Relaxed structures: P6/mmm ZrB2(11-20) on P63/mmc Zr2InN(10-10)

5 cells of ZrB2(11-20) on 2 of Zr2InN(10-10), with [1-101] along [1-210]; the film is strained by +0.9% and −0.4% in the plane and +0.0% along its normal. The learned potential PET-MAD placed the film on the substrate, for up to three pairs of terminations. DFT then relaxed up to 6 Å on each side of the interface, with the rest of the substrate held and the rest of the film rigid, and the same atoms of each slab alone.

The interface (80 B, 20 In, 20 N and 80 Zr atoms), relaxed in r2SCAN+rVV10:
200
Lattice="-6.5708 0 0 -3.2854 -14.8756 0 0 0 40.32" pbc="T T F"
In -6.565 -3.721 6.56
In -3.28 -3.721 6.56
Zr -4.925 -6.173 7.696
Zr -1.64 -6.173 7.696
Zr -4.921 -1.269 7.697
Zr -1.635 -1.269 7.697
N -6.567 -7.418 8.438
N -3.282 -7.418 8.438
N -6.568 -0.024 8.434
N -3.282 -0.024 8.434
Zr -8.215 -13.706 9.423
Zr -4.929 -13.706 9.423
Zr -8.211 -8.609 9.429
Zr -4.926 -8.609 9.429
In -4.93 -3.719 9.439
In -1.645 -3.719 9.439
In -6.566 -11.157 10.151
In -3.281 -11.157 10.151
Zr -6.572 -6.171 10.437
Zr -3.286 -6.171 10.437
Zr -6.569 -1.267 10.438
Zr -3.283 -1.267 10.438
N -8.212 -14.838 11.33
N -4.927 -14.838 11.33
N -8.212 -7.469 11.331
N -4.927 -7.469 11.331
Zr -6.573 -13.604 12.276
Zr -3.288 -13.604 12.276
Zr -6.569 -8.712 12.276
Zr -3.283 -8.712 12.276
In -6.579 -3.718 12.312
In -3.293 -3.718 12.312
In -8.213 -11.157 13.213
In -4.928 -11.157 13.213
Zr -4.928 -6.187 13.213
Zr -1.643 -6.187 13.213
Zr -4.928 -1.251 13.213
Zr -1.643 -1.251 13.213
N -6.571 -7.438 14.161
N -3.285 -7.438 14.161
N -3.285 0 14.161
N 0 0 14.161
Zr -8.213 -13.625 15.109
Zr -4.928 -13.625 15.109
Zr -8.213 -8.688 15.109
Zr -4.928 -8.688 15.109
In -4.928 -3.719 15.109
In -1.643 -3.719 15.109
In -6.572 -11.157 15.874
In -3.285 -11.157 15.954
Zr -6.554 -6.156 16.027
Zr -3.275 -6.173 16.024
Zr -6.581 -1.265 16.024
Zr -3.301 -1.282 16.027
N -4.888 -7.36 17.013
N -1.631 -7.376 16.995
N -4.967 -0.078 17.013
N -1.654 -0.061 16.995
Zr -6.616 -13.711 17.915
Zr -3.303 -13.61 17.918
Zr -3.267 -8.703 17.919
Zr -6.525 -8.602 17.915
In -6.552 -3.707 18.027
In -3.303 -3.73 18.027
In -5.08 -11.167 18.501
In -8.059 -11.146 18.505
Zr -4.883 -6.168 18.918
Zr -1.604 -6.136 18.867
Zr -4.972 -1.27 18.919
Zr -1.68 -1.302 18.867
N -3.232 -7.325 19.699
N -0.052 -0.112 19.7
N -6.471 -7.235 19.921
N -3.384 -0.202 19.92
Zr -5.007 -13.804 20.529
Zr -8.133 -8.508 20.529
In -3.287 -11.154 20.665
Zr -8.452 -14.014 21.078
Zr -4.687 -8.296 21.08
In -6.57 -11.156 21.309
Zr -6.86 -6.644 22.638
Zr -4.927 -3.718 22.618
Zr -2.994 -0.792 22.637
B -2.878 -7.28 22.744
B -4.368 -6.313 22.728
B -5.486 -1.123 22.728
B -0.405 -0.156 22.743
B -6.794 -13.17 22.825
B -6.345 -9.142 22.825
B -7.488 -4.177 22.768
B -2.365 -3.259 22.768
B -8.318 -12.207 22.928
B -4.821 -10.105 22.928
Zr -4.244 -12.599 22.96
Zr -2.324 -9.713 22.96
B -5.146 -5.694 24.241
Zr -2.631 -5.229 24.223
Zr -0.652 -2.208 24.223
B -4.707 -1.742 24.241
B -4.496 -14.632 24.33
B -2.072 -7.68 24.33
B -6.663 -4.702 24.258
B -3.191 -2.734 24.258
Zr -8.533 -14.14 24.36
B -6.019 -13.666 24.355
B -9.08 -11.67 24.434
Zr -6.569 -11.156 24.406
B -4.059 -10.642 24.434
B -7.12 -8.646 24.355
Zr -4.606 -8.172 24.361
B -2.842 -7.173 25.913
Zr -6.897 -6.67 25.901
B -4.374 -6.183 25.899
B -7.444 -4.207 25.878
Zr -4.927 -3.718 25.863
B -2.41 -3.228 25.878
B -5.479 -1.253 25.899
Zr -2.956 -0.766 25.901
B -0.441 -0.263 25.913
B -6.79 -13.159 25.952
Zr -4.278 -12.649 25.971
B -8.323 -12.159 25.979
B -4.816 -10.152 25.979
Zr -2.291 -9.663 25.971
B -6.349 -9.153 25.952
B -4.493 -14.645 27.504
Zr -8.543 -14.145 27.511
B -6.026 -13.653 27.511
B -9.085 -11.654 27.531
Zr -6.569 -11.156 27.527
B -4.053 -10.658 27.531
B -7.113 -8.659 27.511
Zr -4.596 -8.167 27.511
B -2.075 -7.667 27.504
B -5.144 -5.688 27.486
Zr -2.624 -5.198 27.487
B -6.677 -4.705 27.483
B -3.176 -2.732 27.483
Zr -0.658 -2.238 27.487
B -4.709 -1.748 27.486
B -6.788 -13.139 29.086
Zr -4.27 -12.643 29.086
B -8.322 -12.147 29.086
B -4.817 -10.164 29.086
Zr -2.298 -9.668 29.086
B -6.35 -9.172 29.086
B -2.846 -7.189 29.086
Zr -6.898 -6.693 29.086
B -4.379 -6.197 29.086
B -7.445 -4.214 29.086
Zr -4.927 -3.718 29.086
B -2.408 -3.222 29.086
B -5.474 -1.239 29.086
Zr -2.955 -0.743 29.086
B -0.437 -0.247 29.086
B -4.489 -14.628 30.656
Zr -8.541 -14.131 30.673
B -6.023 -13.635 30.657
B -9.088 -11.652 30.656
Zr -6.57 -11.156 30.673
B -4.052 -10.66 30.657
B -7.117 -8.677 30.656
Zr -4.599 -8.181 30.673
B -2.081 -7.685 30.657
B -5.146 -5.702 30.656
Zr -2.627 -5.206 30.673
B -6.68 -4.71 30.657
B -3.175 -2.727 30.656
Zr -0.656 -2.231 30.673
B -4.709 -1.735 30.657
B -6.797 -13.136 32.261
Zr -4.271 -12.644 32.25
B -8.316 -12.153 32.261
B -4.826 -10.161 32.261
Zr -2.299 -9.669 32.25
B -6.345 -9.177 32.261
B -2.855 -7.186 32.261
Zr -6.899 -6.694 32.25
B -4.373 -6.202 32.261
B -7.455 -4.211 32.261
Zr -4.928 -3.719 32.25
B -2.402 -3.227 32.261
B -5.483 -1.236 32.261
Zr -2.956 -0.743 32.25
B -0.431 -0.252 32.261
B -4.541 -14.597 33.723
B -5.97 -13.667 33.722
B -2.57 -11.622 33.723
B -3.999 -10.692 33.722
B -7.169 -8.647 33.723
B -2.027 -7.717 33.722
B -5.198 -5.672 33.723
B -6.627 -4.742 33.722
B -3.227 -2.697 33.723
B -4.656 -1.767 33.722
Zr -8.544 -14.134 33.855
Zr -6.572 -11.159 33.855
Zr -4.601 -8.183 33.855
Zr -2.63 -5.208 33.855
Zr -0.659 -2.233 33.855

The strained slab of P6/mmm ZrB2(11-20) alone (80 B and 40 Zr atoms), relaxed in r2SCAN+rVV10:
120
Lattice="-6.5708 0 0 -3.2854 -14.8756 0 0 0 25.6" pbc="T T F"
Zr -4.269 -12.642 7.194
Zr -2.298 -9.668 7.194
Zr -6.897 -6.692 7.194
Zr -4.926 -3.717 7.194
Zr -2.955 -0.742 7.194
B -6.839 -13.108 7.351
B -8.266 -12.177 7.352
B -4.868 -10.133 7.351
B -6.295 -9.202 7.352
B -2.897 -7.158 7.352
B -4.324 -6.227 7.352
B -0.926 -4.183 7.351
B -2.352 -3.252 7.352
B -5.525 -1.207 7.351
B -0.381 -0.277 7.352
B -4.5 -14.619 8.813
Zr -8.539 -14.13 8.822
B -6.008 -13.642 8.813
B -9.099 -11.643 8.813
Zr -6.568 -11.155 8.822
B -4.036 -10.667 8.813
B -7.128 -8.668 8.813
Zr -4.596 -8.18 8.822
B -2.065 -7.692 8.813
B -5.157 -5.693 8.813
Zr -2.625 -5.205 8.822
B -6.665 -4.716 8.813
B -3.185 -2.718 8.813
Zr -0.654 -2.23 8.822
B -4.693 -1.741 8.813
B -6.784 -13.14 10.425
Zr -4.268 -12.643 10.423
B -8.322 -12.145 10.425
B -4.813 -10.165 10.425
Zr -2.297 -9.667 10.423
B -6.351 -9.17 10.425
B -2.841 -7.189 10.425
Zr -6.896 -6.692 10.423
B -4.38 -6.195 10.425
B -7.441 -4.214 10.425
Zr -4.925 -3.717 10.423
B -2.409 -3.22 10.425
B -5.47 -1.239 10.425
Zr -2.954 -0.742 10.423
B -0.438 -0.245 10.425
B -4.487 -14.627 12.004
Zr -8.539 -14.13 12.016
B -6.02 -13.634 12.004
B -9.086 -11.651 12.004
Zr -6.568 -11.155 12.016
B -4.049 -10.658 12.004
B -7.115 -8.676 12.004
Zr -4.596 -8.18 12.016
B -2.077 -7.683 12.004
B -5.144 -5.701 12.004
Zr -2.625 -5.205 12.016
B -6.677 -4.708 12.004
B -3.173 -2.726 12.004
Zr -0.654 -2.229 12.016
B -4.706 -1.733 12.004
B -6.787 -13.138 13.588
Zr -4.268 -12.642 13.588
B -8.32 -12.146 13.588
B -4.815 -10.163 13.588
Zr -2.296 -9.667 13.588
B -6.348 -9.171 13.588
B -2.844 -7.188 13.588
Zr -6.896 -6.692 13.588
B -4.377 -6.196 13.588
B -7.444 -4.213 13.588
Zr -4.925 -3.717 13.588
B -2.406 -3.221 13.588
B -5.472 -1.238 13.588
Zr -2.954 -0.742 13.588
B -0.435 -0.246 13.588
B -4.487 -14.627 15.158
Zr -8.539 -14.13 15.176
B -6.021 -13.634 15.16
B -9.086 -11.652 15.158
Zr -6.568 -11.155 15.176
B -4.05 -10.659 15.16
B -7.115 -8.676 15.158
Zr -4.597 -8.18 15.176
B -2.079 -7.684 15.16
B -5.144 -5.701 15.158
Zr -2.626 -5.205 15.176
B -6.678 -4.709 15.16
B -3.173 -2.726 15.158
Zr -0.654 -2.23 15.176
B -4.707 -1.734 15.16
B -6.796 -13.135 16.763
Zr -4.269 -12.643 16.753
B -8.314 -12.152 16.763
B -4.824 -10.16 16.763
Zr -2.297 -9.668 16.753
B -6.343 -9.177 16.763
B -2.853 -7.185 16.763
Zr -6.897 -6.693 16.753
B -4.371 -6.201 16.763
B -7.453 -4.21 16.763
Zr -4.926 -3.718 16.753
B -2.4 -3.226 16.763
B -5.481 -1.235 16.763
Zr -2.954 -0.743 16.753
B -0.429 -0.251 16.763
B -4.539 -14.597 18.225
B -5.968 -13.666 18.224
B -2.568 -11.621 18.225
B -3.997 -10.691 18.224
B -7.167 -8.646 18.225
B -2.026 -7.716 18.224
B -5.196 -5.671 18.225
B -6.625 -4.741 18.224
B -3.225 -2.696 18.225
B -4.654 -1.766 18.224
Zr -8.542 -14.133 18.357
Zr -6.571 -11.158 18.357
Zr -4.599 -8.182 18.357
Zr -2.628 -5.207 18.357
Zr -0.657 -2.232 18.357
